Relaxed crystal structures

Pt2CdZn (P4/mmm), relaxed in PBE:
{"group": "P4/mmm", "cell": {"a": 2.95, "c": 7.36}, "sites": [["Pt", "2g", 0, 0, 0.2751], ["Cd", "1c", 0.5, 0.5, 0], ["Zn", "1d", 0.5, 0.5, 0.5]]}

SrPtCd (Pnma), relaxed in PBE:
{"group": "Pnma", "cell": {"a": 7.601, "b": 4.512, "c": 8.71}, "sites": [["Sr", "4c", 0.0297, 0.25, 0.6813], ["Cd", "4c", 0.1443, 0.25, 0.0659], ["Pt", "4c", 0.2692, 0.25, 0.3772]]}

La2Pt2Cd (P4/mbm), relaxed in PBE:
{"group": "P4/mbm", "cell": {"a": 7.954, "c": 3.96}, "sites": [["La", "4h", 0.1711, 0.6711, 0.5], ["Pt", "4g", 0.3691, 0.8691, 0], ["Cd", "2a", 0, 0, 0]]}

BaPtCd (Pnma), relaxed in PBE:
{"group": "Pnma", "cell": {"a": 7.855, "b": 4.686, "c": 8.848}, "sites": [["Ba", "4c", 0.0281, 0.25, 0.6823], ["Cd", "4c", 0.1437, 0.25, 0.0658], ["Pt", "4c", 0.277, 0.25, 0.3803]]}

Ba2Pt2Zn (Immm), relaxed in PBE:
{"group": "Immm", "cell": {"a": 4.565, "b": 5.876, "c": 9.874}, "sites": [["Ba", "4j", 0.5, 0, 0.3108], ["Pt", "4h", 0, 0.2603, 0.5], ["Zn", "2a", 0, 0, 0]]}

CsPt4Zn2 (P4/mmm), relaxed in PBE:
{"group": "P4/mmm", "cell": {"a": 3.923, "c": 9.702}, "sites": [["Cs", "1a", 0, 0, 0], ["Pt", "4i", 0, 0.5, 0.3144], ["Zn", "1b", 0, 0, 0.5], ["Zn", "1d", 0.5, 0.5, 0.5]]}

CsPt2Zn (Cmmm), relaxed in PBE:
{"group": "Cmmm", "cell": {"a": 4.565, "b": 7.839, "c": 6.531}, "sites": [["Zn", "2a", 0, 0, 0], ["Pt", "4i", 0, 0.332, 0], ["Cs", "2c", 0.5, 0, 0.5]]}

CsPt2Zn (P63/mmc), relaxed in PBE:
{"group": "P6_3/mmc", "cell": {"a": 4.539, "c": 12.939}, "sites": [["Cs", "2c", "1/3", "2/3", 0.25], ["Pt", "4f", "1/3", "2/3", 0.5082], ["Zn", "2a", 0, 0, 0]]}

CsPt2Cd (P63/mmc), relaxed in PBE:
{"group": "P6_3/mmc", "cell": {"a": 4.724, "c": 12.948}, "sites": [["Cs", "2c", "1/3", "2/3", 0.25], ["Pt", "4f", "1/3", "2/3", 0.5079], ["Cd", "2a", 0, 0, 0]]}

CsPt3 (P63/mmc), relaxed in PBE:
{"group": "P6_3/mmc", "cell": {"a": 4.568, "c": 12.841}, "sites": [["Cs", "2c", "1/3", "2/3", 0.25], ["Pt", "4f", "1/3", "2/3", 0.5107], ["Pt", "2a", 0, 0, 0]]}

Cs2Pt4CdZn (Pmma), relaxed in PBE:
{"group": "Pmma", "cell": {"a": 12.95, "b": 4.63, "c": 8.043}, "sites": [["Cs", "2e", 0.25, 0, 0.331], ["Cs", "2f", 0.25, 0.5, 0.8379], ["Pt", "4i", 0.5072, 0, 0.3217], ["Pt", "4j", 0.5086, 0.5, 0.8398], ["Zn", "2a", 0, 0, 0], ["Cd", "2d", 0, 0.5, 0.5]]}

Cs4Pt8Cd3Zn (P2/m), relaxed in PBE:
{"group": "P2/m", "cell": {"a": 12.948, "b": 4.679, "c": 8.116, "beta": 89.6}, "sites": [["Cs", "2m", 0.2496, 0, 0.3343], ["Cs", "2n", 0.2493, 0.5, 0.8376], ["Pt", "2m", 0.5085, 0, 0.3332], ["Pt", "2n", 0.5085, 0.5, 0.8332], ["Pt", "2m", 0.9931, 0, 0.3206], ["Pt", "2n", 0.992, 0.5, 0.84], ["Zn", "1a", 0, 0, 0], ["Cd", "1f", 0, 0.5, 0.5], ["Cd", "1d", 0.5, 0, 0], ["Cd", "1h", 0.5, 0.5, 0.5]]}

BaPtCd2 (Cmcm), relaxed in PBE:
{"group": "Cmcm", "cell": {"a": 4.531, "b": 11.297, "c": 8.355}, "sites": [["Ba", "4c", 0, 0.4418, 0.25], ["Pt", "4c", 0, 0.7225, 0.25], ["Cd", "8f", 0, 0.1583, 0.0565]]}
